Relaxed crystal structures

LiGa3As2Te2 (P-4m2), relaxed in r2SCAN+rVV10:
{"group": "P-4m2", "cell": {"a": 4.093, "c": 12.22}, "sites": [["Li", "1a", 0, 0, 0], ["Ga", "1d", 0, 0, 0.5], ["Ga", "2f", 0.5, 0.5, 0.2743], ["As", "2g", 0, 0.5, 0.387], ["Te", "2g", 0, 0.5, 0.8579]]}
